Relaxed structures: F-43m AlSb(110) on R32 Ga7Te10(01-12)

6 cells of AlSb(110) on 1 of Ga7Te10(01-12), with [1-1-1] along [01-1-1]; the film is strained by −4.3% and −4.8% in the plane and +3.3% along its normal. The learned potential PET-MAD placed the film on the substrate, for up to three pairs of terminations. DFT then relaxed up to 6 Å on each side of the interface, with the rest of the substrate held and the rest of the film rigid, and the same atoms of each slab alone.

The interface (66 Al, 56 Ga, 66 Sb and 80 Te atoms), relaxed in r2SCAN+rVV10:
268
Lattice="10.2237 0 0 0 14.3833 0 0 0 67.2" pbc="T T F"
Te 0.302 5.993 7.087
Te 7.864 12.611 7.917
Ga 4.647 3.674 7.981
Ga 9.065 10.288 8.197
Te 8.714 2.454 8.328
Te 7.324 8.446 8.309
Te 1.292 10.125 8.584
Te 4.728 0.679 8.689
Ga 9.472 0.109 8.772
Ga 1.19 7.513 8.839
Te 3.774 7.214 9.427
Te 2.015 3.575 9.558
Ga 6.684 1.876 9.905
Te 4.523 11.44 10.058
Te 1.132 13.74 10.364
Ga 2.994 1.349 10.547
Ga 6.935 12.198 10.46
Te 6.25 4.316 10.731
Ga 8.119 8.37 10.77
Ga 3.726 4.992 10.899
Te 10.017 6.6 11.033
Ga 4.259 9.128 11.186
Te 8.829 10.8 11.711
Te 7.218 0.077 11.836
Ga 9.834 0.29 12.376
Te 9.843 2.925 12.427
Te 6.194 7.913 12.543
Te 2.182 9.566 12.821
Te 3.702 1.228 13.051
Ga 1.039 7.192 13.289
Te 3.054 5.436 13.447
Ga 1.985 3.023 13.68
Ga 7.157 10.139 13.67
Te 5.43 11.927 14.292
Te 0.318 13.109 14.292
Ga 8.876 3.023 14.905
Ga 3.703 10.139 14.914
Te 7.806 5.436 15.138
Ga 9.821 7.192 15.296
Te 7.158 1.228 15.533
Te 8.678 9.566 15.764
Te 4.666 7.913 16.041
Ga 1.062 0.242 16.245
Te 1.009 2.889 16.161
Te 3.673 0 16.739
Te 2.024 10.773 16.89
Te 4.481 4.233 17.282
Ga 6.587 9.157 17.375
Te 0.924 6.572 17.537
Ga 6.927 4.984 17.62
Ga 2.798 8.413 17.882
Ga 7.956 1.222 17.968
Ga 3.827 12.176 18.23
Te 9.83 13.764 18.313
Ga 4.167 1.965 18.475
Te 6.273 11.425 18.569
Te 8.73 3.581 18.96
Te 7.081 7.192 19.111
Ga 9.692 7.434 19.605
Te 9.745 10.081 19.689
Te 6.088 0.721 19.809
Te 2.076 2.375 20.087
Te 3.596 8.42 20.317
Ga 0.933 0 20.555
Te 2.948 12.628 20.712
Ga 7.051 2.947 20.936
Ga 1.878 10.214 20.946
Te 5.324 4.735 21.558
Te 0.212 5.918 21.558
Ga 3.597 2.947 22.18
Ga 8.77 10.214 22.17
Te 7.7 12.628 22.404
Ga 9.715 0 22.562
Te 7.052 8.42 22.799
Te 8.572 2.375 23.029
Te 4.56 0.721 23.307
Te 0.903 10.081 23.427
Ga 0.956 7.434 23.511
Te 3.567 7.192 24.005
Te 1.918 3.581 24.156
Te 4.375 11.425 24.547
Ga 6.481 1.965 24.641
Te 0.818 13.764 24.803
Ga 6.821 12.176 24.886
Ga 2.692 1.222 25.148
Ga 7.85 8.413 25.234
Ga 3.721 4.984 25.496
Te 9.724 6.572 25.579
Ga 4.061 9.157 25.741
Te 6.167 4.233 25.835
Te 8.624 10.773 26.226
Te 6.975 0 26.377
Ga 9.586 0.242 26.871
Te 9.639 2.889 26.955
Te 5.982 7.913 27.075
Te 1.97 9.566 27.352
Te 3.49 1.228 27.583
Ga 0.827 7.192 27.82
Te 2.842 5.436 27.978
Ga 1.772 3.023 28.212
Ga 6.945 10.139 28.202
Te 5.218 11.927 28.824
Te 0.106 13.109 28.824
Ga 8.664 3.023 29.436
Ga 3.491 10.139 29.446
Te 7.594 5.436 29.67
Ga 9.609 7.192 29.828
Te 6.946 1.228 30.065
Te 8.466 9.566 30.295
Te 4.386 7.878 30.627
Ga 0.908 0.311 30.695
Te 0.83 2.951 30.665
Te 3.54 0.196 31.126
Te 1.793 10.84 31.401
Ga 6.373 9.086 31.885
Te 4.335 4.272 32.11
Ga 6.822 5.039 32.201
Te 0.542 6.694 32.187
Ga 2.456 8.451 32.353
Ga 3.724 12.306 32.438
Ga 7.806 1.184 32.502
Te 9.662 13.701 32.697
Ga 4.046 1.916 33.145
Te 6.026 11.337 33.052
Te 8.75 3.547 33.236
Te 6.925 7.247 33.691
Te 5.958 0.357 34.215
Ga 9.613 7.814 34.659
Te 1.938 2.249 34.773
Te 2.946 12.797 34.92
Ga 0.747 14.309 34.892
Te 2.465 8.189 35.049
Te 9.245 10.575 34.955
Ga 1.616 10.652 35.464
Ga 8.413 3.806 35.854
Te 5.872 4.684 35.872
Al 6.695 0.21 36.847
Sb 5.816 9.425 36.957
Sb 9.3 14.131 37.038
Sb 2.373 5.019 37.168
Sb 9.06 6.946 37.231
Al 2.879 2.494 37.301
Al 9.572 11.505 37.438
Al 6.435 6.883 37.474
Sb 5.517 2.443 37.588
Al 10.065 4.536 37.579
Al 3.338 9.136 37.588
Sb 1.89 11.281 38.059
Sb 5.816 13.102 39.158
Sb 2.208 1.057 39.44
Al 6.222 10.433 39.389
Al 9.836 0.827 39.499
Al 9.857 8.084 39.51
Al 3.209 13.043 39.453
Sb 9.052 3.314 39.668
Al 3.017 5.567 39.651
Sb 2.232 8.024 39.702
Sb 8.799 10.466 39.694
Al 6.462 3.446 39.841
Sb 5.617 5.88 39.765
Sb 2.294 11.888 41.741
Al 6.429 14.001 41.69
Al 3.003 2.056 41.794
Sb 9.065 6.985 41.806
Al 2.982 9.366 41.849
Sb 5.567 9.491 41.804
Al 9.892 11.683 41.8
Sb 9.034 14.138 41.791
Sb 5.605 2.085 41.893
Sb 2.219 4.507 41.896
Al 9.854 4.506 41.868
Al 6.463 7.049 41.922
Al 9.847 0.917 44.075
Sb 2.221 0.987 44.074
Al 6.439 3.315 44.075
Sb 9.037 3.384 44.074
Al 3.031 5.712 44.075
Sb 5.629 5.781 44.074
Al 9.847 8.109 44.075
Sb 2.221 8.179 44.074
Al 6.439 10.506 44.075
Sb 9.037 10.576 44.074
Al 3.031 12.903 44.075
Sb 5.629 12.973 44.074
Al 3.031 2.116 46.327
Sb 5.629 2.186 46.326
Al 9.847 4.513 46.327
Sb 2.221 4.583 46.326
Al 6.439 6.91 46.327
Sb 9.037 6.98 46.326
Al 3.031 9.308 46.327
Sb 5.629 9.377 46.326
Al 9.847 11.705 46.327
Sb 2.221 11.774 46.326
Al 6.439 14.102 46.327
Sb 9.037 14.172 46.326
Al 9.847 0.917 48.579
Sb 2.221 0.987 48.578
Al 6.439 3.315 48.579
Sb 9.037 3.384 48.578
Al 3.031 5.712 48.579
Sb 5.629 5.781 48.578
Al 9.847 8.109 48.579
Sb 2.221 8.179 48.578
Al 6.439 10.506 48.579
Sb 9.037 10.576 48.578
Al 3.031 12.903 48.579
Sb 5.629 12.973 48.578
Al 3.031 2.116 50.832
Sb 5.629 2.186 50.831
Al 9.847 4.513 50.832
Sb 2.221 4.583 50.831
Al 6.439 6.91 50.832
Sb 9.037 6.98 50.831
Al 3.031 9.308 50.832
Sb 5.629 9.377 50.831
Al 9.847 11.705 50.832
Sb 2.221 11.774 50.831
Al 6.439 14.102 50.832
Sb 9.037 14.172 50.831
Al 9.847 0.917 53.084
Sb 2.221 0.987 53.083
Al 6.439 3.315 53.084
Sb 9.037 3.384 53.083
Al 3.031 5.712 53.084
Sb 5.629 5.781 53.083
Al 9.847 8.109 53.084
Sb 2.221 8.179 53.083
Al 6.439 10.506 53.084
Sb 9.037 10.576 53.083
Al 3.031 12.903 53.084
Sb 5.629 12.973 53.083
Al 3.049 2.137 55.291
Al 9.864 4.534 55.291
Al 6.457 6.931 55.291
Al 3.049 9.329 55.291
Al 9.864 11.726 55.291
Al 6.457 14.123 55.291
Sb 5.652 2.212 55.368
Sb 2.244 4.609 55.368
Sb 9.06 7.006 55.368
Sb 5.652 9.403 55.368
Sb 2.244 11.801 55.368
Sb 9.06 14.198 55.368
Sb 2.226 0.983 57.511
Sb 9.041 3.38 57.511
Sb 5.634 5.777 57.511
Sb 2.226 8.175 57.511
Sb 9.041 10.572 57.511
Sb 5.634 12.969 57.511
Al 9.834 0.89 57.708
Al 6.426 3.288 57.708
Al 3.019 5.685 57.708
Al 9.834 8.082 57.708
Al 6.426 10.479 57.708
Al 3.019 12.877 57.708
Al 6.748 0.161 59.269
Al 3.341 2.558 59.269
Al 10.156 4.955 59.269
Al 6.748 7.353 59.269
Al 3.341 9.75 59.269
Al 10.156 12.147 59.269
Sb 9.185 0.001 60.147
Sb 5.777 2.398 60.147
Sb 2.369 4.795 60.147
Sb 9.185 7.192 60.147
Sb 5.777 9.589 60.147
Sb 2.369 11.987 60.147

The strained slab of F-43m AlSb(110) alone (66 Al and 66 Sb atoms), relaxed in r2SCAN+rVV10:
132
Lattice="10.2237 0 0 0 14.3833 0 0 0 38.4" pbc="T T F"
Sb 9.202 0.005 7.619
Sb 5.795 2.402 7.62
Sb 2.386 4.799 7.62
Sb 9.201 7.197 7.62
Sb 5.793 9.594 7.619
Sb 2.385 11.991 7.62
Al 6.753 0.147 8.476
Al 3.346 2.544 8.476
Al 10.161 4.942 8.476
Al 6.752 7.339 8.476
Al 3.345 9.736 8.476
Al 10.161 12.133 8.477
Al 9.85 0.894 10.066
Al 6.442 3.292 10.066
Al 3.034 5.689 10.067
Al 9.849 8.086 10.067
Al 6.441 10.483 10.066
Al 3.034 12.881 10.066
Sb 2.238 0.984 10.257
Sb 9.054 3.381 10.258
Sb 5.646 5.778 10.258
Sb 2.238 8.175 10.258
Sb 9.054 10.572 10.258
Sb 5.646 12.97 10.258
Sb 5.674 2.217 12.404
Sb 2.266 4.614 12.404
Sb 9.082 7.012 12.404
Sb 5.674 9.409 12.404
Sb 2.266 11.806 12.404
Sb 9.082 14.204 12.404
Al 3.068 2.137 12.486
Al 9.884 4.534 12.486
Al 6.476 6.932 12.486
Al 3.068 9.329 12.486
Al 9.884 11.726 12.486
Al 6.476 14.123 12.486
Al 9.868 0.916 14.698
Sb 2.242 0.985 14.697
Al 6.46 3.313 14.698
Sb 9.058 3.382 14.697
Al 3.052 5.71 14.698
Sb 5.65 5.78 14.697
Al 9.868 8.107 14.698
Sb 2.242 8.177 14.697
Al 6.46 10.505 14.698
Sb 9.058 10.574 14.697
Al 3.052 12.902 14.698
Sb 5.65 12.971 14.697
Sb 5.65 2.184 16.949
Sb 2.242 4.581 16.949
Sb 9.058 6.978 16.949
Sb 5.65 9.376 16.949
Sb 2.242 11.773 16.949
Sb 9.058 14.17 16.949
Al 3.052 2.114 16.95
Al 9.868 4.512 16.95
Al 6.46 6.909 16.95
Al 3.052 9.306 16.95
Al 9.868 11.703 16.95
Al 6.46 14.1 16.95
Al 9.868 0.916 19.203
Sb 2.242 0.985 19.202
Al 6.46 3.313 19.203
Sb 9.058 3.382 19.202
Al 3.052 5.71 19.203
Sb 5.65 5.78 19.202
Al 9.868 8.107 19.203
Sb 2.242 8.177 19.202
Al 6.46 10.505 19.203
Sb 9.058 10.574 19.202
Al 3.052 12.902 19.203
Sb 5.65 12.971 19.202
Al 3.052 2.114 21.455
Sb 5.65 2.184 21.454
Al 9.868 4.512 21.455
Sb 2.242 4.581 21.454
Al 6.46 6.909 21.455
Sb 9.058 6.978 21.454
Al 3.052 9.306 21.455
Sb 5.65 9.376 21.454
Al 9.868 11.703 21.455
Sb 2.242 11.773 21.454
Al 6.46 14.1 21.455
Sb 9.058 14.17 21.454
Al 9.868 0.916 23.707
Sb 2.242 0.985 23.706
Al 6.46 3.313 23.707
Sb 9.058 3.382 23.706
Al 3.052 5.71 23.707
Sb 5.65 5.78 23.706
Al 9.868 8.107 23.707
Sb 2.242 8.177 23.706
Al 6.46 10.505 23.707
Sb 9.058 10.574 23.706
Al 3.052 12.902 23.707
Sb 5.65 12.971 23.706
Al 3.07 2.135 25.914
Al 9.886 4.532 25.914
Al 6.478 6.93 25.914
Al 3.07 9.327 25.914
Al 9.886 11.724 25.914
Al 6.478 14.121 25.914
Sb 5.674 2.21 25.991
Sb 2.266 4.607 25.991
Sb 9.082 7.005 25.991
Sb 5.674 9.402 25.991
Sb 2.266 11.799 25.991
Sb 9.082 14.196 25.991
Sb 2.247 0.981 28.134
Sb 9.063 3.378 28.134
Sb 5.655 5.776 28.134
Sb 2.247 8.173 28.134
Sb 9.063 10.57 28.134
Sb 5.655 12.967 28.134
Al 9.856 0.889 28.332
Al 6.448 3.286 28.332
Al 3.04 5.683 28.332
Al 9.856 8.08 28.332
Al 6.448 10.478 28.332
Al 3.04 12.875 28.332
Al 6.77 0.159 29.892
Al 3.362 2.557 29.892
Al 10.178 4.954 29.892
Al 6.77 7.351 29.892
Al 3.362 9.748 29.892
Al 10.178 12.145 29.892
Sb 9.206 -0.001 30.77
Sb 5.798 2.396 30.77
Sb 2.39 4.793 30.77
Sb 9.206 7.191 30.77
Sb 5.798 9.588 30.77
Sb 2.39 11.985 30.77
